Relaxed structures: Fm-3m ZrB12(110) on Pnma Na2S5(011)

3 cells of ZrB12(110) on 1 of Na2S5(011), with [001] along [100]; the film is strained by +2.5% and −1.2% in the plane and −0.4% along its normal. The learned potential PET-MAD placed the film on the substrate, for up to three pairs of terminations. DFT then relaxed up to 6 Å on each side of the interface, with the rest of the substrate held and the rest of the film rigid, and the same atoms of each slab alone.

The interface (144 B, 32 Na, 80 S and 12 Zr atoms), relaxed in r2SCAN+rVV10:
268
Lattice="7.5733 0 0 0 15.488 0 0 0 46.08" pbc="T T F"
S 6.461 11.017 6.613
S 5.112 3.135 6.772
S 4.283 5.028 6.91
S 7.165 12.923 6.862
Na 7.294 7.17 7.448
S 4.23 1.876 8.133
S 7.281 9.832 8.133
S 6.076 13.819 8.339
S 5.203 5.985 8.509
S 1.566 6.329 9.254
Na 4.173 12.025 9.29
S 2.261 14.192 9.303
Na 7.101 4.087 9.473
Na 7.517 0.325 9.643
Na 3.789 8.106 9.726
Na 3.392 4.192 9.786
S 6.038 9.826 9.779
Na 0.378 12.16 9.753
S 5.28 2.033 9.911
S 2.232 10.205 10.75
S 1.503 2.403 10.834
S 0.343 6.545 10.915
S 3.449 14.324 10.958
S 4.847 5.177 12.131
S 3.454 11.145 12.127
S 6.503 12.934 12.136
S 0.32 3.408 12.193
Na 7.56 9.172 12.229
Na 3.783 1.382 12.267
S 1.098 5.319 12.408
S 4.098 7.104 12.384
S 2.7 13.05 12.436
S 7.259 14.853 12.377
S 4.098 3.968 13.636
S 7.262 11.713 13.636
S 6.034 0.353 13.703
S 5.326 8.097 13.703
S 2.247 0.712 14.604
S 1.539 8.456 14.604
Na 7.179 6.203 14.703
Na 4.182 13.947 14.703
Na 0 2.426 14.942
Na 3.787 10.17 14.942
Na 3.392 6.394 15.182
Na 0.395 14.138 15.182
S 5.326 4.141 15.281
S 6.034 11.885 15.281
S 3.475 0.885 16.249
S 1.539 4.5 16.182
S 0.311 8.629 16.249
S 2.247 12.245 16.182
S 0.311 5.508 17.494
S 4.867 7.31 17.478
S 3.475 13.252 17.494
S 6.493 15.054 17.478
Na 3.787 3.49 17.608
Na 0 11.234 17.608
S 7.262 1.472 17.721
S 1.08 7.414 17.738
S 4.098 9.216 17.721
S 2.707 15.158 17.738
S 6.034 2.48 19.034
S 4.098 6.095 18.967
S 5.326 10.224 19.034
S 7.262 13.839 18.967
S 2.247 2.839 19.935
S 1.539 10.583 19.935
Na 4.182 0.586 20.034
Na 7.179 8.33 20.034
Na 0 4.553 20.273
Na 3.787 12.297 20.273
Na 0.395 0.777 20.513
Na 3.392 8.521 20.513
S 5.326 6.268 20.612
S 6.034 14.012 20.612
S 1.539 6.627 21.513
S 2.247 14.371 21.513
S 3.475 3.012 21.58
S 0.311 10.756 21.58
S 6.431 1.624 22.785
S 4.874 9.54 22.794
Na 3.877 5.637 22.868
S 0.35 7.629 22.865
Na 0.008 13.403 22.944
S 3.457 15.37 22.862
S 7.206 3.523 23.031
S 2.695 1.797 23.079
S 1.129 9.539 23.064
S 4.108 11.41 23.176
S 7.181 0.463 24.344
S 4.314 8.278 24.328
S 5.972 4.511 24.368
S 5.418 12.294 24.534
S 2.28 4.812 24.881
Na 7.465 10.527 25.416
Na 4.052 2.601 25.48
Na 0.097 6.369 25.536
Na 3.827 14.435 25.741
S 5.739 8.465 25.839
Na 0.28 2.86 25.938
S 1.88 12.341 25.863
S 5.966 0.677 25.98
S 0.176 13.181 26.548
S 2.069 0.886 26.591
S 3.192 4.972 26.735
Na 4.318 10.908 26.777
Na 3.781 7.701 27.398
S 1.45 4.698 27.889
S 1.003 7.305 28.107
S 0.611 9.474 28.249
S 2.344 1.554 28.527
S 7.505 12.847 28.708
B 3.372 12.919 29
B 6.279 11.369 29.348
B 7.199 3.249 29.371
B 6.763 9.714 29.45
B 4.507 11.537 29.399
B 1.742 12.726 29.362
B 4.602 13.974 29.431
B 6.359 14.378 29.357
B 0.726 1.883 29.455
B 3.735 6.283 29.483
B 2.307 7.251 29.504
B 6.498 4.727 29.629
B 4.585 4.906 29.65
B 4.226 9.702 29.554
B 6.999 0.489 29.71
B 5.509 8.487 29.931
B 5.427 6.654 30.038
B 5.516 3.332 30.132
B 5.502 1.583 30.276
Zr 1.738 4.955 30.527
Zr 1.913 10.014 30.484
Zr 1.735 15.374 30.532
B 5.546 11.938 30.788
B 5.59 13.642 30.814
B 4.26 0.72 31.026
B 6.943 10.901 30.999
B 1.732 12.676 31.025
B 1.582 2.292 31.104
B 6.722 5.838 31.084
B 1.798 7.501 31.107
B 6.775 9.19 31.134
B 4.157 10.906 31.05
B 4.108 14.483 31.106
B 6.972 14.622 31.068
B 4.222 4.068 31.196
B 6.814 4.13 31.244
B 4.281 5.793 31.239
B 4.363 9.176 31.18
B 6.699 0.793 31.366
B 2.988 1.496 31.936
B 2.922 3.251 31.912
B 0.43 6.628 31.942
B 0.508 11.789 31.943
B 2.948 11.775 31.949
B 0.48 3.318 32.041
B 0.437 8.375 31.971
B 3.104 8.36 32.045
B 5.58 10.296 31.997
B 0.537 13.615 31.955
B 2.95 13.574 31.987
B 5.516 15.101 32.021
B 3.038 6.617 32.057
B 0.36 1.581 32.196
B 5.532 4.923 32.156
B 1.731 0.648 32.905
B 1.737 4.137 32.939
B 1.72 5.802 32.908
B 1.751 9.237 32.871
B 1.735 10.922 32.904
B 1.735 14.448 32.936
Zr 5.472 2.411 33.035
Zr 5.537 7.547 33.066
Zr 5.479 12.7 33.205
B 3.041 1.497 33.738
B 5.548 10.151 33.713
B 3.021 11.812 33.742
B 5.528 15.23 33.727
B 0.445 3.24 33.811
B 3.01 3.249 33.761
B 5.537 4.95 33.792
B 0.422 6.656 33.777
B 3.016 6.65 33.804
B 0.449 8.41 33.797
B 3.016 8.405 33.802
B 0.443 11.792 33.778
B 0.43 13.558 33.769
B 3.013 13.57 33.773
B 0.474 1.47 33.896
B 4.243 0.661 34.592
B 4.244 4.066 34.592
B 4.243 5.824 34.592
B 4.244 9.229 34.592
B 4.243 10.986 34.592
B 4.244 14.392 34.592
B 6.809 0.655 34.669
B 1.734 2.361 34.656
B 6.809 4.069 34.667
B 6.809 5.818 34.669
B 1.734 7.524 34.656
B 6.809 9.232 34.667
B 6.809 10.981 34.669
B 1.734 12.686 34.656
B 6.809 14.394 34.667
Zr 1.851 4.95 35.364
Zr 1.851 10.113 35.364
Zr 1.851 15.276 35.364
B 5.51 1.527 35.508
B 5.511 3.208 35.508
B 5.51 6.69 35.508
B 5.511 8.371 35.508
B 5.51 11.852 35.508
B 5.511 13.533 35.508
B 1.699 2.359 36.328
B 4.199 4.064 36.349
B 1.699 7.521 36.328
B 4.199 9.227 36.349
B 1.699 12.684 36.328
B 4.199 14.39 36.349
B 4.202 0.666 36.351
B 4.202 5.829 36.351
B 4.202 10.991 36.351
B 6.739 0.672 36.518
B 6.744 4.058 36.517
B 6.739 5.835 36.518
B 6.744 9.221 36.517
B 6.739 10.997 36.518
B 6.744 14.383 36.517
B 2.949 1.467 37.184
B 2.945 3.261 37.18
B 2.949 6.629 37.184
B 2.945 8.424 37.18
B 2.949 11.792 37.184
B 2.945 13.586 37.18
B 0.448 1.492 37.306
B 0.455 3.242 37.301
B 0.448 6.655 37.306
B 0.455 8.405 37.301
B 0.448 11.818 37.306
B 0.455 13.567 37.301
B 5.421 4.943 37.386
B 5.421 10.106 37.386
B 5.421 15.268 37.386
Zr 5.345 2.365 37.832
Zr 5.345 7.528 37.832
Zr 5.345 12.691 37.832
B 1.689 0.821 38.495
B 1.687 3.906 38.496
B 1.689 5.984 38.495
B 1.687 9.069 38.496
B 1.689 11.146 38.495
B 1.687 14.231 38.496
B 0.571 2.368 38.791
B 4.318 4.945 38.799
B 0.571 7.53 38.791
B 4.318 10.108 38.799
B 0.571 12.693 38.791
B 4.318 15.27 38.799
B 3.331 3.375 38.944
B 3.331 8.537 38.944
B 3.331 13.7 38.944
B 3.333 1.358 38.953
B 3.333 6.52 38.953
B 3.333 11.683 38.953
B 2.022 2.359 39.522
B 2.022 7.521 39.522
B 2.022 12.684 39.522

The strained slab of Fm-3m ZrB12(110) alone (144 B and 12 Zr atoms), relaxed in r2SCAN+rVV10:
156
Lattice="7.5733 0 0 0 15.488 0 0 0 24" pbc="T T F"
B 3.362 1.426 6.602
B 3.328 3.138 6.583
B 6.307 12.574 6.979
B 7.176 14.084 6.985
B 7.187 11.148 7.078
B 4.535 0.303 7.228
B 2.102 2.275 7.199
B 7.16 6.415 7.16
B 5.501 10.996 7.167
B 0.52 12.596 7.239
B 6.519 0.09 7.258
B 4.37 4.324 7.267
B 6.492 4.923 7.296
B 7.013 9.442 7.338
B 4.281 9.811 7.303
B 0.522 7.859 7.396
B 5.543 14.031 7.504
B 5.677 1.522 7.801
B 5.635 3.268 7.79
B 5.486 6.588 7.816
B 5.465 8.378 7.758
Zr 1.838 4.624 8.131
Zr 1.682 15.442 8.131
Zr 1.775 10.014 8.183
B 4.195 5.679 8.585
B 1.657 12.608 8.644
B 4.247 14.517 8.623
B 1.675 7.582 8.702
B 4.369 10.842 8.749
B 6.821 4.057 8.846
B 6.866 10.726 8.837
B 6.85 14.469 8.841
B 4.367 0.706 8.9
B 6.793 0.679 8.934
B 1.738 2.307 8.857
B 4.347 4.012 8.94
B 6.848 5.765 8.907
B 4.288 9.142 8.852
B 6.678 9.021 8.972
B 2.979 13.59 9.431
B 2.898 6.517 9.464
B 3.086 11.805 9.491
B 3.049 8.291 9.629
B 0.449 1.476 9.741
B 3.082 1.458 9.715
B 0.472 3.233 9.678
B 3.076 3.191 9.714
B 0.568 6.541 9.678
B 0.445 11.705 9.675
B 0.433 13.5 9.671
B 5.535 4.992 9.779
B 0.41 8.282 9.761
B 5.536 10.096 9.804
B 5.543 15.173 9.782
B 1.767 9.194 10.528
B 1.8 10.889 10.512
B 1.766 14.392 10.513
B 1.764 0.583 10.566
Zr 5.618 2.296 10.64
B 1.781 4.031 10.59
B 1.791 5.692 10.582
Zr 5.616 7.521 10.758
Zr 5.598 12.618 10.785
B 3.073 13.519 11.341
B 5.576 4.906 11.43
B 3.081 6.598 11.352
B 3.058 8.346 11.419
B 5.581 10.065 11.447
B 3.076 11.764 11.37
B 5.578 15.192 11.431
B 0.487 1.422 11.499
B 3.056 1.421 11.458
B 0.471 3.181 11.465
B 3.066 3.175 11.456
B 0.505 6.584 11.478
B 0.505 8.36 11.512
B 0.498 11.744 11.465
B 0.501 13.53 11.471
B 4.285 0.606 12.248
B 4.286 4.011 12.248
B 4.285 5.769 12.248
B 4.286 9.174 12.248
B 4.285 10.932 12.248
B 4.286 14.337 12.248
B 6.851 0.601 12.325
B 1.775 2.306 12.312
B 6.851 4.014 12.323
B 6.851 5.763 12.325
B 1.775 7.469 12.312
B 6.851 9.177 12.323
B 6.851 10.926 12.325
B 1.775 12.632 12.312
B 6.851 14.339 12.323
Zr 1.893 4.896 13.02
Zr 1.893 10.058 13.02
Zr 1.893 15.221 13.02
B 5.552 1.472 13.163
B 5.553 3.153 13.164
B 5.552 6.635 13.163
B 5.553 8.316 13.164
B 5.552 11.798 13.163
B 5.553 13.479 13.164
B 4.244 0.611 14.007
B 1.741 2.304 13.984
B 4.241 4.01 14.005
B 4.244 5.774 14.007
B 1.741 7.467 13.984
B 4.241 9.172 14.005
B 4.244 10.937 14.007
B 1.741 12.629 13.984
B 4.241 14.335 14.005
B 6.781 0.617 14.174
B 6.786 4.003 14.172
B 6.781 5.78 14.174
B 6.786 9.166 14.172
B 6.781 10.943 14.174
B 6.786 14.329 14.172
B 2.991 1.412 14.84
B 2.987 3.206 14.836
B 2.991 6.575 14.84
B 2.987 8.369 14.836
B 2.991 11.737 14.84
B 2.987 13.532 14.836
B 0.49 1.438 14.962
B 0.497 3.187 14.957
B 5.463 4.888 15.042
B 0.49 6.6 14.962
B 0.497 8.35 14.957
B 5.463 10.051 15.042
B 0.49 11.763 14.962
B 0.497 13.512 14.957
B 5.463 15.214 15.042
Zr 5.387 2.311 15.488
Zr 5.387 7.473 15.488
Zr 5.387 12.636 15.488
B 1.731 0.766 16.151
B 1.729 3.851 16.152
B 1.731 5.929 16.151
B 1.729 9.014 16.152
B 1.731 11.092 16.151
B 1.729 14.176 16.152
B 0.613 2.313 16.447
B 0.613 7.476 16.447
B 0.613 12.638 16.447
B 4.359 4.89 16.455
B 4.359 10.053 16.455
B 4.359 15.216 16.455
B 3.375 1.303 16.608
B 3.373 3.32 16.6
B 3.375 6.466 16.608
B 3.373 8.483 16.6
B 3.375 11.628 16.608
B 3.373 13.645 16.6
B 2.064 2.304 17.178
B 2.064 7.467 17.178
B 2.064 12.629 17.178
